Relaxed structures: P6/mmm LaZn5(10-10) on P-31m BaSb2O6(10-12)

5 cells of LaZn5(10-10) on 2 of BaSb2O6(10-12), with [1-210] along [1-210]; the film is strained by +3.8% and −1.8% in the plane and −0.8% along its normal. The learned potential PET-MAD placed the film on the substrate, for up to three pairs of terminations. DFT then relaxed up to 6 Å on each side of the interface, with the rest of the substrate held and the rest of the film rigid, and the same atoms of each slab alone.

The interface (16 Ba, 15 La, 96 O, 32 Sb and 75 Zn atoms), relaxed in r2SCAN+rVV10:
234
Lattice="5.3134 0 0 0 21.7122 0 0 0 48" pbc="T T F"
O 3.589 7.866 7.433
O 3.589 18.722 7.433
O 2.026 0.107 7.667
O 2.026 10.963 7.667
Sb 2.525 9.164 8.217
Sb 2.525 20.02 8.217
O 4.271 1.929 8.46
O 4.271 12.785 8.46
Ba 2.63 5.605 8.712
Ba 2.63 16.461 8.712
O 1.647 2.902 9.03
O 1.196 8.096 8.983
O 1.647 13.758 9.03
O 1.196 18.952 8.983
Sb 2.659 1.177 9.295
Sb 2.659 12.033 9.295
O 3.315 10.125 9.726
O 3.315 20.981 9.726
O 4.701 4.423 9.989
O 4.701 15.279 9.989
Sb 5.296 2.485 10.066
Sb 5.296 13.341 10.066
O 1.019 0.794 10.369
O 1.019 11.65 10.369
O 3.656 1.75 10.953
O 1.655 5.806 11.022
O 3.656 12.607 10.953
O 1.655 16.662 11.022
Ba 0.086 9.241 11.072
Ba 0.086 20.097 11.072
O 4.281 6.736 11.551
O 4.281 17.592 11.551
Sb 5.306 5.031 11.813
Sb 5.306 15.887 11.813
O 0.608 3.155 11.876
O 0.608 14.011 11.876
O 2.041 8.22 12.524
O 2.041 19.076 12.524
Sb 2.66 6.333 12.659
Sb 2.66 17.189 12.659
O 3.678 4.64 12.908
O 3.678 15.496 12.908
O 4.292 9.729 13.449
O 4.292 20.586 13.449
Ba 2.657 2.208 13.461
O 1.021 5.542 13.473
Ba 2.657 13.064 13.461
O 1.021 16.398 13.473
O 1.636 10.632 14.014
O 1.636 21.488 14.014
Sb 2.657 8.936 14.274
Sb 2.657 19.792 14.274
O 3.271 7.041 14.411
O 3.271 17.898 14.411
O 4.699 1.275 14.952
O 4.699 12.131 14.952
Sb 0 10.236 15.088
Sb 0 21.093 15.088
O 1.021 8.541 15.349
O 1.021 19.397 15.349
O 1.636 2.774 15.89
Ba 0 6.109 15.902
O 3.678 9.443 15.914
O 1.636 13.63 15.89
Ba 0 16.965 15.902
O 3.678 20.299 15.914
O 4.292 3.677 16.454
O 4.292 14.533 16.454
Sb 0 1.981 16.715
Sb 0 12.837 16.715
O 0.615 0.086 16.852
O 0.615 10.942 16.852
O 2.042 5.176 17.392
O 2.042 16.032 17.392
Sb 2.657 3.281 17.529
Sb 2.657 14.137 17.529
O 3.678 1.585 17.79
O 3.678 12.441 17.79
O 4.292 6.675 18.33
Ba 2.657 10.01 18.342
O 4.292 17.531 18.33
Ba 2.657 20.866 18.342
O 1.021 2.488 18.355
O 1.021 13.344 18.355
O 1.636 7.578 18.895
O 1.636 18.434 18.895
Sb 2.657 5.882 19.156
Sb 2.657 16.738 19.156
O 3.271 3.987 19.293
O 3.271 14.843 19.293
O 4.699 9.077 19.833
O 4.699 19.933 19.833
Sb 0 7.182 19.97
Sb 0 18.038 19.97
O 1.021 5.486 20.23
O 1.021 16.342 20.23
Ba 0 3.054 20.783
O 3.678 6.389 20.795
O 1.636 10.576 20.771
Ba 0 13.911 20.783
O 3.678 17.245 20.795
O 1.636 21.432 20.771
O 4.322 0.626 21.336
O 4.297 11.475 21.296
Sb 0.001 9.774 21.578
Sb 0.007 20.617 21.594
O 0.632 7.898 21.72
O 0.618 18.72 21.747
O 2.095 2.141 22.281
O 2.075 13.033 22.331
Sb 2.666 0.235 22.368
Sb 2.67 11.103 22.379
O 3.641 20.239 22.585
O 3.703 9.401 22.69
O 1.057 10.268 23.197
O 1.033 21.169 23.208
O 4.408 3.484 23.329
Ba 2.464 6.999 23.402
Ba 3.035 17.745 23.368
O 4.302 14.54 23.583
O 1.696 4.493 23.834
Sb 2.707 2.81 24.062
O 3.34 11.749 24.11
O 3.233 0.882 24.181
Sb 2.652 13.608 24.176
O 1.612 15.309 24.256
O 4.704 5.941 24.68
O 4.577 19.165 24.935
Sb 0.07 4.132 24.973
O 1.118 2.385 25.205
O 1.032 12.954 25.182
Sb 0.011 14.718 25.341
Ba 5.187 10.508 25.441
Ba 5.2 21.64 25.433
O 3.703 3.291 25.775
O 1.087 7.939 25.825
O 4.407 16.433 25.761
O 3.662 13.734 25.97
Sb 0.438 18.077 25.983
Sb 4.638 7.192 26.362
O 0.895 4.617 26.682
O 2.2 10.554 26.925
O 0.983 14.793 27.078
O 3.154 18.693 27.645
La 2.297 12.571 27.74
La 2.31 3.251 27.812
La 2.166 8.52 27.816
La 2.622 16.555 27.85
Zn 5.082 5.451 28.294
Zn 5.057 18.718 28.461
La 2.42 20.584 28.478
Zn 5.026 1.2 28.616
Zn 5.068 14.498 28.648
Zn 4.854 10.087 28.75
Zn 4.976 7.815 29.848
Zn 5.009 12.265 29.845
Zn 4.935 3.463 29.865
Zn 5.124 16.606 29.979
Zn 5.058 20.788 30.012
Zn 1.015 5.647 30.586
Zn 3.675 5.637 30.605
Zn 3.675 14.411 30.72
Zn 1.031 1.326 30.807
Zn 3.651 1.299 30.775
Zn 1.03 14.377 30.848
Zn 1.033 18.68 30.842
Zn 1.006 10.04 30.856
Zn 3.658 10.057 30.935
Zn 3.754 18.657 30.939
Zn 2.351 7.813 31.119
Zn 2.348 3.532 31.24
Zn 2.356 12.224 31.197
Zn 2.349 16.539 31.259
Zn 2.359 20.808 31.539
La 5.006 3.5 33.025
Zn 2.314 5.677 32.988
La 5.014 7.822 32.986
La 5.019 12.193 33.037
Zn 2.361 1.367 33.06
Zn 2.314 10.003 33.083
Zn 2.342 14.355 33.059
La 5.003 16.503 33.103
Zn 2.337 18.666 33.128
La 5.01 20.908 33.083
Zn 2.351 3.502 34.64
Zn 2.351 7.844 34.64
Zn 2.351 12.186 34.64
Zn 2.351 16.529 34.64
Zn 2.351 20.871 34.64
Zn 1.024 1.327 35.41
Zn 3.68 1.329 35.411
Zn 1.024 5.67 35.41
Zn 3.68 5.671 35.411
Zn 1.024 10.012 35.41
Zn 3.68 10.014 35.411
Zn 1.024 14.354 35.41
Zn 3.68 14.356 35.411
Zn 1.024 18.697 35.41
Zn 3.68 18.698 35.411
Zn 5.007 3.501 36.135
Zn 5.007 7.843 36.135
Zn 5.007 12.186 36.135
Zn 5.007 16.528 36.135
Zn 5.007 20.871 36.135
Zn 5.004 1.327 37.685
La 2.351 3.496 37.69
Zn 5.004 5.669 37.685
La 2.351 7.838 37.69
Zn 5.004 10.012 37.685
La 2.351 12.18 37.69
Zn 5.004 14.354 37.685
La 2.351 16.523 37.69
Zn 5.004 18.697 37.685
La 2.351 20.865 37.69
Zn 5.003 3.492 39.669
Zn 5.003 7.834 39.669
Zn 5.003 12.177 39.669
Zn 5.003 16.519 39.669
Zn 5.003 20.861 39.669
Zn 1.072 1.321 39.858
Zn 3.619 1.32 39.859
Zn 1.072 5.663 39.858
Zn 3.619 5.662 39.859
Zn 1.072 10.005 39.858
Zn 3.619 10.005 39.859
Zn 1.072 14.348 39.858
Zn 3.619 14.347 39.859
Zn 1.072 18.69 39.858
Zn 3.619 18.69 39.859
Zn 2.342 3.491 40.63
Zn 2.342 7.833 40.63
Zn 2.342 12.176 40.63
Zn 2.342 16.518 40.63
Zn 2.342 20.86 40.63

The strained slab of P6/mmm LaZn5(10-10) alone (15 La and 75 Zn atoms), relaxed in r2SCAN+rVV10:
90
Lattice="5.3134 0 0 0 21.7122 0 0 0 25.6" pbc="T T F"
La 2.392 3.47 6.719
La 2.392 7.812 6.719
La 2.392 12.155 6.719
La 2.392 16.497 6.719
La 2.392 20.84 6.719
Zn 5.048 1.299 6.758
Zn 5.048 5.641 6.758
Zn 5.048 9.984 6.758
Zn 5.048 14.326 6.758
Zn 5.048 18.669 6.758
Zn 5.049 3.47 8.169
Zn 5.049 7.813 8.169
Zn 5.049 12.155 8.169
Zn 5.049 16.498 8.169
Zn 5.049 20.84 8.169
Zn 1.09 1.299 8.982
Zn 3.694 1.299 8.982
Zn 1.09 5.641 8.982
Zn 3.694 5.641 8.982
Zn 1.09 9.984 8.982
Zn 3.694 9.984 8.982
Zn 1.09 14.326 8.982
Zn 3.694 14.326 8.982
Zn 1.09 18.669 8.982
Zn 3.694 18.669 8.982
Zn 2.392 3.47 9.771
Zn 2.392 7.813 9.771
Zn 2.392 12.155 9.771
Zn 2.392 16.498 9.771
Zn 2.392 20.84 9.771
Zn 2.393 1.3 11.313
La 5.049 3.47 11.269
Zn 2.393 5.642 11.313
La 5.049 7.812 11.269
Zn 2.393 9.984 11.313
La 5.049 12.155 11.269
Zn 2.393 14.327 11.313
La 5.049 16.497 11.269
Zn 2.393 18.669 11.313
La 5.049 20.84 11.269
Zn 2.392 3.472 12.874
Zn 2.392 7.815 12.874
Zn 2.392 12.157 12.874
Zn 2.392 16.5 12.874
Zn 2.392 20.842 12.874
Zn 1.065 1.298 13.643
Zn 3.722 1.3 13.645
Zn 1.065 5.64 13.643
Zn 3.722 5.642 13.645
Zn 1.065 9.983 13.643
Zn 3.722 9.984 13.645
Zn 1.065 14.325 13.643
Zn 3.722 14.327 13.645
Zn 1.065 18.668 13.643
Zn 3.722 18.669 13.645
Zn 5.048 3.472 14.368
Zn 5.048 7.814 14.368
Zn 5.048 12.157 14.368
Zn 5.048 16.499 14.368
Zn 5.048 20.842 14.368
Zn 5.045 1.298 15.919
La 2.393 3.466 15.924
Zn 5.045 5.64 15.919
La 2.393 7.809 15.924
Zn 5.045 9.982 15.919
La 2.393 12.151 15.924
Zn 5.045 14.325 15.919
La 2.393 16.494 15.924
Zn 5.045 18.667 15.919
La 2.393 20.836 15.924
Zn 5.044 3.462 17.902
Zn 5.044 7.805 17.902
Zn 5.044 12.147 17.902
Zn 5.044 16.49 17.902
Zn 5.044 20.832 17.902
Zn 1.113 1.291 18.092
Zn 3.66 1.291 18.092
Zn 1.113 5.634 18.092
Zn 3.66 5.633 18.092
Zn 1.113 9.976 18.092
Zn 3.66 9.976 18.092
Zn 1.113 14.319 18.092
Zn 3.66 14.318 18.092
Zn 1.113 18.661 18.092
Zn 3.66 18.661 18.092
Zn 2.383 3.462 18.864
Zn 2.383 7.804 18.864
Zn 2.383 12.146 18.864
Zn 2.383 16.489 18.864
Zn 2.383 20.831 18.864

The interface (16 Ba, 15 La, 96 O, 32 Sb and 75 Zn atoms), relaxed in r2SCAN+rVV10:
234
Lattice="5.3134 0 0 0 21.7122 0 0 0 46.08" pbc="T T F"
O 3.589 7.866 6.501
O 3.589 18.722 6.501
O 2.026 0.107 6.735
O 2.026 10.963 6.735
Sb 2.525 9.164 7.285
Sb 2.525 20.02 7.285
O 4.271 1.929 7.528
O 4.271 12.785 7.528
Ba 2.63 5.605 7.78
Ba 2.63 16.461 7.78
O 1.647 2.902 8.098
O 1.196 8.096 8.051
O 1.647 13.758 8.098
O 1.196 18.952 8.051
Sb 2.659 1.177 8.363
Sb 2.659 12.033 8.363
O 3.315 10.125 8.793
O 3.315 20.981 8.793
Sb 5.296 2.485 9.134
O 4.701 4.423 9.056
Sb 5.296 13.341 9.134
O 4.701 15.279 9.056
O 1.019 0.794 9.437
O 1.019 11.65 9.437
O 3.656 1.75 10.021
O 3.656 12.607 10.021
O 1.655 5.806 10.09
Ba 0.086 9.241 10.139
O 1.655 16.662 10.09
Ba 0.086 20.097 10.139
O 4.281 6.736 10.619
O 4.281 17.592 10.619
O 0.608 3.155 10.944
Sb 5.306 5.031 10.881
O 0.608 14.011 10.944
Sb 5.306 15.887 10.881
O 2.041 8.22 11.592
O 2.041 19.076 11.592
Sb 2.66 6.333 11.727
Sb 2.66 17.189 11.727
O 3.678 4.64 11.976
O 3.678 15.496 11.976
Ba 2.657 2.208 12.529
O 1.021 5.542 12.541
O 4.292 9.729 12.517
Ba 2.657 13.064 12.529
O 1.021 16.398 12.541
O 4.292 20.586 12.517
O 1.636 10.632 13.081
O 1.636 21.488 13.081
Sb 2.657 8.936 13.342
Sb 2.657 19.792 13.342
O 3.271 7.041 13.479
O 3.271 17.898 13.479
O 4.699 1.275 14.019
O 4.699 12.131 14.019
Sb 0 10.236 14.156
Sb 0 21.093 14.156
O 1.021 8.541 14.417
O 1.021 19.397 14.417
O 1.636 2.774 14.957
Ba 0 6.109 14.97
O 3.678 9.443 14.981
O 1.636 13.63 14.957
Ba 0 16.965 14.97
O 3.678 20.299 14.981
O 4.292 3.677 15.522
O 4.292 14.533 15.522
Sb 0 1.981 15.783
Sb 0 12.837 15.783
O 0.615 0.086 15.919
O 0.615 10.942 15.919
O 2.042 5.176 16.46
O 2.042 16.032 16.46
Sb 2.657 3.281 16.597
Sb 2.657 14.137 16.597
O 3.678 1.585 16.858
O 3.678 12.441 16.858
O 1.021 2.488 17.422
O 4.292 6.675 17.398
Ba 2.657 10.01 17.41
O 1.021 13.344 17.422
O 4.292 17.531 17.398
Ba 2.657 20.866 17.41
O 1.636 7.578 17.963
O 1.636 18.434 17.963
Sb 2.657 5.882 18.224
Sb 2.657 16.738 18.224
O 3.271 3.987 18.36
O 3.271 14.843 18.36
O 4.699 9.077 18.901
O 4.699 19.933 18.901
Sb 0 7.182 19.037
Sb 0 18.038 19.037
O 1.021 5.486 19.298
O 1.021 16.342 19.298
O 1.636 10.576 19.839
O 1.636 21.432 19.839
Ba 0 3.054 19.851
O 3.678 6.389 19.863
Ba 0 13.911 19.851
O 3.678 17.245 19.863
O 4.292 0.613 20.367
O 4.314 11.469 20.381
Sb 0.008 20.636 20.65
Sb 0.01 9.769 20.652
O 0.632 7.888 20.798
O 0.62 18.738 20.815
O 2.043 2.155 21.294
O 2.111 13.021 21.26
Sb 2.678 11.1 21.446
Sb 2.671 0.256 21.456
O 3.711 9.409 21.778
O 3.71 20.276 21.785
O 1.057 10.279 22.267
Ba 2.784 17.777 22.344
O 1.028 21.192 22.259
O 4.2 3.734 22.358
O 4.194 14.633 22.401
Ba 2.551 7.007 22.472
O 1.504 4.555 22.933
Sb 2.558 2.872 23.075
Sb 2.565 13.692 23.081
O 1.585 15.426 23.064
O 3.258 0.985 23.206
O 3.247 11.811 23.213
O 0.843 13.138 23.889
O 4.731 6.12 24
O 0.907 2.373 24.128
Sb 5.18 4.181 24.052
Sb 5.237 14.914 24.091
O 4.844 16.876 24.115
Ba 0.005 10.744 24.536
O 1.695 19.165 24.522
Ba 5.295 21.506 24.53
O 3.45 3.369 24.788
O 1.39 8.145 24.812
O 3.484 14.126 24.823
Sb 0.683 17.827 25.517
Sb 0.007 7.131 25.755
O 0.566 4.345 25.879
O 4.245 8.828 25.957
O 0.539 14.855 25.953
Zn 1.822 2.779 26.132
O 4.532 19.066 26.055
Zn 2.725 19.946 26.17
Zn 2.471 14.826 26.41
Zn 2.331 8.911 26.536
Zn 2.326 0.526 27.053
Zn 2.193 11.383 28.034
La 5.009 13.876 28.026
La 5.039 4.815 28.074
La 4.955 9.303 28.302
Zn 2.198 7.138 28.398
La 4.753 18.225 28.375
La 4.957 0.633 28.527
Zn 2.37 2.737 28.514
Zn 2.475 15.868 28.529
Zn 2.119 20.14 28.538
Zn 2.341 4.986 29.843
Zn 2.308 13.586 29.827
Zn 2.297 0.606 29.947
Zn 2.299 9.316 29.939
Zn 2.138 17.962 29.943
Zn 3.63 11.481 30.446
Zn 0.942 11.488 30.482
Zn 0.932 7.143 30.65
Zn 3.639 7.149 30.59
Zn 0.911 15.774 30.568
Zn 0.951 2.832 30.659
Zn 3.643 2.822 30.7
Zn 3.633 15.811 30.727
Zn 0.885 20.177 30.733
Zn 3.574 20.157 30.715
Zn 4.94 5.001 31.341
Zn 4.935 13.594 31.3
Zn 4.931 9.352 31.415
Zn 4.93 0.647 31.517
Zn 4.944 17.97 31.464
La 2.277 0.623 32.997
Zn 4.936 2.796 32.996
La 2.277 4.965 32.997
Zn 4.936 7.139 32.996
La 2.277 9.307 32.997
Zn 4.936 11.481 32.996
La 2.277 13.65 32.997
Zn 4.936 15.824 32.996
La 2.277 17.992 32.997
Zn 4.936 20.166 32.996
Zn 4.935 0.627 34.551
Zn 4.935 4.969 34.551
Zn 4.935 9.312 34.551
Zn 4.935 13.654 34.551
Zn 4.935 17.996 34.551
Zn 0.938 2.796 35.268
Zn 3.614 2.796 35.272
Zn 0.938 7.138 35.268
Zn 3.614 7.139 35.272
Zn 0.938 11.48 35.268
Zn 3.614 11.481 35.272
Zn 0.938 15.823 35.268
Zn 3.614 15.823 35.272
Zn 0.938 20.165 35.268
Zn 3.614 20.166 35.272
Zn 2.273 0.626 36.047
Zn 2.273 4.968 36.047
Zn 2.273 9.311 36.047
Zn 2.273 13.653 36.047
Zn 2.273 17.996 36.047
Zn 2.269 2.796 37.482
Zn 2.269 7.138 37.482
Zn 2.269 11.481 37.482
Zn 2.269 15.823 37.482
Zn 2.269 20.166 37.482
La 4.93 0.624 37.68
La 4.93 4.967 37.68
La 4.93 9.309 37.68
La 4.93 13.652 37.68
La 4.93 17.994 37.68
Zn 2.272 0.623 39.372
Zn 2.272 4.965 39.372
Zn 2.272 9.308 39.372
Zn 2.272 13.65 39.372
Zn 2.272 17.993 39.372
Zn 0.888 2.793 39.66
Zn 3.651 2.794 39.651
Zn 0.888 7.135 39.66
Zn 3.651 7.137 39.651
Zn 0.888 11.478 39.66
Zn 3.651 11.479 39.651
Zn 0.888 15.82 39.66
Zn 3.651 15.821 39.651
Zn 0.888 20.163 39.66
Zn 3.651 20.164 39.651

The strained slab of P6/mmm LaZn5(10-10) alone (15 La and 75 Zn atoms), relaxed in r2SCAN+rVV10:
90
Lattice="5.3134 0 0 0 21.7122 0 0 0 26.88" pbc="T T F"
Zn 0.775 2.659 6.749
Zn 3.772 20.352 6.745
Zn 2.293 0.663 7.064
Zn 2.289 9.244 7.257
Zn 2.289 13.758 7.257
La 4.936 5.044 8.607
Zn 2.29 11.502 8.584
La 4.954 17.971 8.607
La 4.948 0.639 8.663
Zn 2.429 2.875 8.699
Zn 2.279 7.172 8.728
La 4.946 9.328 8.702
La 4.946 13.68 8.702
Zn 2.3 15.833 8.726
Zn 2.15 20.132 8.706
Zn 2.291 0.648 10.226
Zn 2.283 5.004 10.186
Zn 2.295 17.999 10.187
Zn 2.288 9.362 10.264
Zn 2.291 13.644 10.264
Zn 0.95 2.832 10.942
Zn 0.948 11.504 10.922
Zn 3.632 11.503 10.923
Zn 3.63 20.173 10.946
Zn 3.643 2.83 10.995
Zn 0.938 7.173 10.964
Zn 3.634 7.171 10.965
Zn 0.946 15.834 10.963
Zn 3.642 15.833 10.963
Zn 0.937 20.176 10.998
Zn 4.947 0.648 11.733
Zn 4.949 4.99 11.713
Zn 4.944 18.015 11.714
Zn 4.947 9.351 11.756
Zn 4.947 13.655 11.755
La 2.29 0.646 13.318
Zn 4.949 2.819 13.317
La 2.29 4.988 13.318
Zn 4.949 7.162 13.317
La 2.29 9.331 13.318
Zn 4.949 11.504 13.317
La 2.29 13.673 13.318
Zn 4.949 15.847 13.317
La 2.29 18.015 13.318
Zn 4.949 20.189 13.317
Zn 4.947 0.65 14.872
Zn 4.947 4.992 14.872
Zn 4.947 9.335 14.872
Zn 4.947 13.677 14.872
Zn 4.947 18.02 14.872
Zn 0.951 2.819 15.589
Zn 3.627 2.819 15.593
Zn 0.951 7.161 15.589
Zn 3.627 7.162 15.593
Zn 0.951 11.504 15.589
Zn 3.627 11.504 15.593
Zn 0.951 15.846 15.589
Zn 3.627 15.847 15.593
Zn 0.951 20.188 15.589
Zn 3.627 20.189 15.593
Zn 2.285 0.649 16.369
Zn 2.285 4.992 16.369
Zn 2.285 9.334 16.369
Zn 2.285 13.677 16.369
Zn 2.285 18.019 16.369
Zn 2.281 2.819 17.803
Zn 2.281 7.161 17.803
Zn 2.281 11.504 17.803
Zn 2.281 15.846 17.803
Zn 2.281 20.189 17.803
La 4.943 0.647 18.001
La 4.943 4.99 18.001
La 4.943 9.332 18.001
La 4.943 13.675 18.001
La 4.943 18.017 18.001
Zn 2.285 0.646 19.693
Zn 2.285 4.989 19.693
Zn 2.285 9.331 19.693
Zn 2.285 13.673 19.693
Zn 2.285 18.016 19.693
Zn 0.901 2.816 19.981
Zn 3.663 2.817 19.973
Zn 0.901 7.158 19.981
Zn 3.663 7.16 19.973
Zn 0.901 11.501 19.981
Zn 3.663 11.502 19.973
Zn 0.901 15.843 19.981
Zn 3.663 15.845 19.973
Zn 0.901 20.186 19.981
Zn 3.663 20.187 19.973

The interface (16 Ba, 15 La, 96 O, 32 Sb and 75 Zn atoms), relaxed in r2SCAN+rVV10:
234
Lattice="5.3134 0 0 0 21.7122 0 0 0 46.08" pbc="T T F"
O 3.589 7.866 6.795
O 3.589 18.722 6.795
O 2.026 0.107 7.029
O 2.026 10.963 7.029
Sb 2.525 9.164 7.579
Sb 2.525 20.02 7.579
O 4.271 1.929 7.822
O 4.271 12.785 7.822
Ba 2.63 5.605 8.074
Ba 2.63 16.461 8.074
O 1.196 8.096 8.345
O 1.196 18.952 8.345
O 1.647 2.902 8.392
O 1.647 13.758 8.392
Sb 2.659 1.177 8.657
Sb 2.659 12.033 8.657
O 3.315 10.125 9.087
O 3.315 20.981 9.087
Sb 5.296 2.485 9.428
O 4.701 4.423 9.35
Sb 5.296 13.341 9.428
O 4.701 15.279 9.35
O 1.019 0.794 9.73
O 1.019 11.65 9.73
O 3.656 1.75 10.315
O 3.656 12.607 10.315
O 1.655 5.806 10.384
Ba 0.086 9.241 10.433
O 1.655 16.662 10.384
Ba 0.086 20.097 10.433
O 4.281 6.736 10.913
O 4.281 17.592 10.913
O 0.608 3.155 11.238
Sb 5.306 5.031 11.175
O 0.608 14.011 11.238
Sb 5.306 15.887 11.175
O 2.041 8.22 11.886
O 2.041 19.076 11.886
Sb 2.66 6.333 12.021
Sb 2.66 17.189 12.021
O 3.678 4.64 12.27
O 3.678 15.496 12.27
Ba 2.657 2.208 12.823
O 1.021 5.542 12.835
O 4.292 9.729 12.811
Ba 2.657 13.064 12.823
O 1.021 16.398 12.835
O 4.292 20.586 12.811
O 1.636 10.632 13.375
O 1.636 21.488 13.375
Sb 2.657 8.936 13.636
Sb 2.657 19.792 13.636
O 3.271 7.041 13.773
O 3.271 17.898 13.773
O 4.699 1.275 14.313
O 4.699 12.131 14.313
Sb 0 10.236 14.45
Sb 0 21.093 14.45
O 1.021 8.541 14.711
O 1.021 19.397 14.711
O 1.636 2.774 15.251
Ba 0 6.109 15.263
O 3.678 9.443 15.275
O 1.636 13.63 15.251
Ba 0 16.965 15.263
O 3.678 20.299 15.275
O 4.292 3.677 15.816
O 4.292 14.533 15.816
Sb 0 1.981 16.077
Sb 0 12.837 16.077
O 0.615 0.086 16.213
O 0.615 10.942 16.213
O 2.042 5.176 16.754
O 2.042 16.032 16.754
Sb 2.657 3.281 16.891
Sb 2.657 14.137 16.891
O 3.678 1.585 17.151
O 3.678 12.441 17.151
O 1.021 2.488 17.716
O 4.292 6.675 17.692
Ba 2.657 10.01 17.704
O 1.021 13.344 17.716
O 4.292 17.531 17.692
Ba 2.657 20.866 17.704
O 1.636 7.578 18.257
O 1.636 18.434 18.257
Sb 2.657 5.882 18.518
Sb 2.657 16.738 18.518
O 3.271 3.987 18.654
O 3.271 14.843 18.654
O 4.699 9.077 19.195
O 4.699 19.933 19.195
Sb 0 7.182 19.331
Sb 0 18.038 19.331
O 1.021 5.486 19.592
O 1.021 16.342 19.592
Ba 0 3.054 20.145
O 1.636 10.576 20.133
Ba 0 13.911 20.145
O 1.636 21.432 20.133
O 3.678 6.389 20.157
O 3.678 17.245 20.157
O 4.309 0.631 20.681
O 4.319 11.464 20.702
Sb 0.006 20.63 20.929
Sb 0.014 9.766 20.959
O 0.628 7.878 21.101
O 0.635 18.762 21.072
O 2.047 2.122 21.624
O 2.115 12.998 21.595
Sb 2.669 0.229 21.734
Sb 2.68 11.1 21.764
O 3.709 20.269 22.026
O 3.703 9.402 22.072
O 1.062 21.096 22.55
O 1.059 10.279 22.589
O 4.38 14.462 22.584
O 4.208 3.627 22.72
Ba 2.673 6.871 22.705
Ba 2.466 18.046 22.844
O 1.689 15.448 23.009
O 1.573 4.46 23.311
Sb 2.702 13.774 23.348
Sb 2.566 2.761 23.444
O 3.215 0.883 23.523
O 3.253 11.842 23.554
O 4.723 16.965 23.94
O 4.784 5.959 24.195
Sb 0.094 15.115 24.174
O 0.9 2.266 24.411
Sb 5.244 4.01 24.381
O 1.056 13.371 24.372
Ba 5.22 21.483 24.781
Ba 0.061 11.01 24.852
O 3.684 14.414 25.03
O 1.128 19.008 25.094
O 3.688 19.377 25.147
O 3.557 3.114 25.151
O 2.017 7.049 25.305
Sb 4.939 17.975 25.664
O 4.871 8.737 25.844
O 0.956 15.795 25.8
Sb 0.167 6.853 25.877
O 0.402 4.469 26.236
Zn 2.368 19.569 26.614
Zn 2.763 15.12 26.75
Zn 3.132 2.246 26.984
Zn 2.824 6.686 27.097
Zn 2.771 11.088 27.288
Zn 4.193 8.952 27.744
Zn 1.712 4.351 27.832
Zn 0.23 15.255 27.766
Zn 1.712 0.081 27.886
Zn 4.249 4.464 27.88
Zn 4.206 13.112 27.95
Zn 4.234 0.047 28.031
Zn 1.566 13.141 27.966
Zn 4.156 17.391 28.087
Zn 0.326 2.164 28.212
Zn 1.714 8.83 28.175
Zn 1.688 17.452 28.184
Zn 0.282 19.679 28.358
Zn 0.27 11.01 28.453
Zn 0.28 6.65 28.627
La 2.957 2.246 30.034
La 2.939 15.219 29.991
Zn 0.306 4.392 30.083
La 2.932 6.567 30.13
La 2.964 19.659 30.057
Zn 0.359 0.1 30.156
Zn 0.189 8.787 30.154
La 2.946 10.965 30.218
Zn 0.287 13.091 30.198
Zn 0.242 17.429 30.194
Zn 0.297 2.248 31.689
Zn 0.276 6.576 31.709
Zn 0.282 10.915 31.712
Zn 0.283 15.256 31.696
Zn 0.291 19.633 31.682
Zn 1.614 0.07 32.461
Zn 4.271 0.068 32.459
Zn 1.614 4.412 32.461
Zn 4.271 4.411 32.459
Zn 1.614 8.755 32.461
Zn 4.271 8.753 32.459
Zn 1.614 13.097 32.461
Zn 4.271 13.096 32.459
Zn 1.614 17.44 32.461
Zn 4.271 17.438 32.459
Zn 2.94 2.242 33.23
Zn 2.94 6.585 33.23
Zn 2.94 10.927 33.23
Zn 2.94 15.27 33.23
Zn 2.94 19.612 33.23
Zn 2.944 0.069 34.736
La 0.283 2.239 34.749
Zn 2.944 4.411 34.736
La 0.283 6.582 34.749
Zn 2.944 8.754 34.736
La 0.283 10.924 34.749
Zn 2.944 13.096 34.736
La 0.283 15.266 34.749
Zn 2.944 17.439 34.736
La 0.283 19.609 34.749
Zn 2.939 2.24 36.283
Zn 2.939 6.583 36.283
Zn 2.939 10.925 36.283
Zn 2.939 15.268 36.283
Zn 2.939 19.61 36.283
Zn 1.639 0.068 37.033
Zn 4.234 0.069 37.047
Zn 1.639 4.411 37.033
Zn 4.234 4.411 37.047
Zn 1.639 8.753 37.033
Zn 4.234 8.754 37.047
Zn 1.639 13.096 37.033
Zn 4.234 13.096 37.047
Zn 1.639 17.438 37.033
Zn 4.234 17.438 37.047
Zn 0.29 2.241 37.818
Zn 0.29 6.584 37.818
Zn 0.29 10.926 37.818
Zn 0.29 15.269 37.818
Zn 0.29 19.611 37.818
Zn 0.281 0.069 39.243
Zn 0.281 4.411 39.243
Zn 0.281 8.754 39.243
Zn 0.281 13.096 39.243
Zn 0.281 17.439 39.243
La 2.946 2.239 39.357
La 2.946 6.582 39.357
La 2.946 10.924 39.357
La 2.946 15.267 39.357
La 2.946 19.609 39.357
